Relaxed structures: P-43m Cu3NbSe4(100) on I41/amd TiO2(112)

2 cells of Cu3NbSe4(100) on 2 of TiO2(112), with [011] along [3-1-1]; the film is strained by −2.9% and −4.8% in the plane and +2.1% along its normal. The learned potential PET-MAD placed the film on the substrate, for up to three pairs of terminations. DFT then relaxed up to 6 Å on each side of the interface, with the rest of the substrate held and the rest of the film rigid, and the same atoms of each slab alone.

The interface (24 Cu, 8 Nb, 64 O, 32 Se and 32 Ti atoms), relaxed in r2SCAN+rVV10:
160
Lattice="5.3533 5.4594 0 -5.3533 5.4594 0 0 0 56" pbc="T T F"
O -0.078 2.22 7.219
O -1.263 4.95 7.221
O 4.09 4.95 7.221
O -0.078 7.679 7.219
Ti -0.217 3.733 8.206
Ti -1.125 6.464 8.207
Ti 4.228 6.464 8.207
Ti -0.217 9.193 8.206
O 0.067 0.151 9.2
O -1.406 2.88 9.201
O 0.067 5.61 9.2
O -1.406 8.339 9.201
O 1.334 3.515 9.463
O -2.674 6.245 9.461
O 2.679 6.245 9.461
O 1.334 8.975 9.463
Ti -3.934 5.182 10.485
Ti 1.419 5.182 10.485
Ti -2.759 7.912 10.489
Ti 2.595 7.912 10.489
O 1.326 1.464 11.454
O -2.665 4.193 11.456
O 2.688 4.193 11.456
O 1.326 6.923 11.454
O -1.363 2.121 11.839
O 0.023 4.851 11.838
O -1.363 7.58 11.839
O 0.023 10.311 11.838
Ti 0 1.102 12.8
Ti -1.338 3.832 12.8
Ti 0 6.561 12.8
Ti -1.338 9.291 12.8
O 0 2.831 13.773
O -1.338 5.561 13.773
O 4.015 5.561 13.773
O 0 8.291 13.773
O -2.677 3.52 14.16
O 2.677 3.52 14.16
O -4.015 6.25 14.16
O 1.338 6.25 14.16
Ti 1.338 2.519 15.133
Ti -2.677 5.249 15.133
Ti 2.677 5.249 15.133
Ti 1.338 7.979 15.133
O -4.015 4.249 16.106
O 1.338 4.249 16.106
O -2.677 6.979 16.106
O 2.677 6.978 16.106
O 0 2.208 16.493
O -1.338 4.937 16.493
O 4.015 4.937 16.493
O 0 7.667 16.493
Ti 0 3.937 17.466
Ti -1.338 6.667 17.466
Ti 4.015 6.667 17.466
Ti 0 9.396 17.466
O 0 0.207 18.439
O -1.338 2.937 18.439
O 0 5.666 18.439
O -1.338 8.396 18.439
O 1.338 3.625 18.826
O -2.677 6.355 18.826
O 2.677 6.355 18.826
O 1.338 9.084 18.826
Ti -4.015 5.354 19.799
Ti 1.338 5.354 19.799
Ti -2.677 8.084 19.799
Ti 2.677 8.084 19.799
O 1.311 1.616 20.759
O -2.66 4.339 20.778
O 2.704 4.345 20.76
O 1.312 7.071 20.764
O 0.007 10.463 21.146
O -1.356 2.269 21.16
O 0.012 4.993 21.161
O -1.351 7.725 21.151
Ti -0.058 1.292 22.121
Ti -1.278 4.018 22.125
Ti -0.06 6.755 22.116
Ti -1.273 9.482 22.117
O -0.022 8.405 23.146
O -0.026 2.943 23.16
O -1.314 5.676 23.16
O 4.058 5.67 23.168
O -2.634 3.614 23.445
O 2.699 3.623 23.378
O -4.021 6.349 23.376
O 1.316 6.366 23.406
Ti 1.523 2.774 24.402
Ti -2.84 5.518 24.403
Ti 2.506 5.486 24.417
Ti 1.524 8.187 24.405
O -4.117 4.343 25.302
O 1.363 4.311 25.335
O 2.683 7.039 25.329
O -2.672 7.051 25.323
Cu 0.042 10.522 26.582
Se -1.968 4.355 27.54
Se 0.727 1.69 27.623
Se 3.386 4.336 27.605
Se 0.683 7.223 27.573
Cu -3.319 5.678 29.013
Nb -0.641 5.777 28.979
Cu 2.039 5.851 28.967
Cu -0.671 3.048 29.055
Nb 4.701 5.78 29.117
Cu -0.617 8.499 29.115
Se 0.779 4.386 30.438
Se -2.043 7.131 30.486
Se 3.294 7.207 30.521
Se 0.74 9.833 30.565
Cu -0.622 5.756 31.869
Cu 4.687 5.802 31.914
Se 0.732 1.723 33.294
Se -2.013 4.367 33.294
Se 3.34 4.367 33.294
Se 0.732 7.182 33.294
Cu -3.315 5.775 34.745
Cu 2.038 5.775 34.745
Cu -0.644 3.042 34.766
Nb -0.638 5.772 34.754
Nb 4.715 5.772 34.754
Cu -0.644 8.502 34.766
Se 0.744 4.373 36.215
Se -2.025 7.167 36.215
Se 3.328 7.167 36.215
Se 0.744 9.833 36.215
Cu -0.64 5.772 37.622
Cu 4.713 5.772 37.622
Se 0.732 1.723 39.031
Se -2.013 4.367 39.031
Se 3.34 4.367 39.031
Se 0.732 7.182 39.031
Cu -0.644 3.042 40.503
Cu -3.315 5.775 40.483
Nb -0.638 5.772 40.492
Cu 2.038 5.775 40.483
Nb 4.715 5.772 40.492
Cu -0.644 8.502 40.503
Se 0.744 4.373 41.952
Se -2.025 7.167 41.952
Se 3.328 7.167 41.952
Se 0.744 9.833 41.952
Cu -0.64 5.772 43.36
Cu 4.713 5.772 43.36
Se -2.02 4.359 44.721
Se 0.746 7.183 44.717
Se 0.738 1.708 44.781
Se 3.341 4.373 44.784
Nb -0.633 5.769 46.146
Cu -0.682 3.031 46.207
Cu -3.318 5.727 46.201
Cu 2.049 5.824 46.201
Cu -0.588 8.509 46.207
Nb 4.72 5.769 46.275
Se 0.774 4.337 47.643
Se -2.043 7.203 47.639
Se 3.344 7.166 47.687
Se 0.744 9.827 47.683
Cu -0.643 5.763 48.765

The strained slab of P-43m Cu3NbSe4(100) alone (24 Cu, 8 Nb and 32 Se atoms), relaxed in r2SCAN+rVV10:
64
Lattice="5.3533 5.4594 0 -5.3533 5.4594 0 0 0 34.56" pbc="T T F"
Se -1.963 4.415 6.633
Se 0.67 7.104 6.628
Se 0.711 1.684 6.725
Se 3.355 4.379 6.719
Cu 2.021 8.494 8.043
Nb 4.707 5.76 8.146
Cu -0.631 3.034 8.172
Cu 2.027 5.745 8.159
Cu -3.319 5.772 8.169
Nb -0.646 5.76 8.183
Cu -0.663 8.487 8.17
Se 0.737 4.358 9.648
Se -2.027 7.163 9.649
Se 3.333 7.15 9.684
Se 0.723 9.83 9.69
Cu -0.644 5.761 11.044
Cu 4.704 5.765 11.095
Se 0.724 1.711 12.457
Se -2.02 4.356 12.457
Se 3.333 4.356 12.457
Se 0.724 7.171 12.457
Cu -0.652 3.031 13.929
Cu -3.323 5.764 13.909
Nb -0.646 5.76 13.918
Cu 2.03 5.764 13.909
Nb 4.708 5.76 13.918
Cu -0.652 8.49 13.929
Se 0.736 4.362 15.378
Se -2.033 7.156 15.378
Se 3.321 7.156 15.378
Se 0.736 9.822 15.378
Cu -0.647 5.761 16.786
Cu 4.706 5.761 16.786
Se 0.724 1.711 18.195
Se -2.02 4.356 18.195
Se 3.333 4.356 18.195
Se 0.724 7.171 18.195
Cu -3.323 5.764 19.646
Cu 2.03 5.764 19.646
Cu -0.652 3.031 19.666
Nb -0.646 5.76 19.655
Nb 4.708 5.76 19.655
Cu -0.652 8.49 19.666
Se 0.736 4.362 21.115
Se -2.033 7.156 21.116
Se 3.321 7.156 21.116
Se 0.736 9.822 21.115
Cu -0.647 5.761 22.523
Cu 4.706 5.761 22.523
Se 0.731 1.696 23.944
Se -2.027 4.347 23.885
Se 3.334 4.362 23.948
Se 0.738 7.172 23.88
Nb -0.64 5.758 25.309
Cu -0.689 3.02 25.371
Cu -3.326 5.716 25.364
Cu 2.042 5.813 25.364
Nb 4.712 5.757 25.438
Cu -0.595 8.498 25.371
Se 0.767 4.325 26.806
Se -2.05 7.191 26.802
Se 3.337 7.155 26.85
Se 0.737 9.815 26.847
Cu -0.65 5.752 27.929
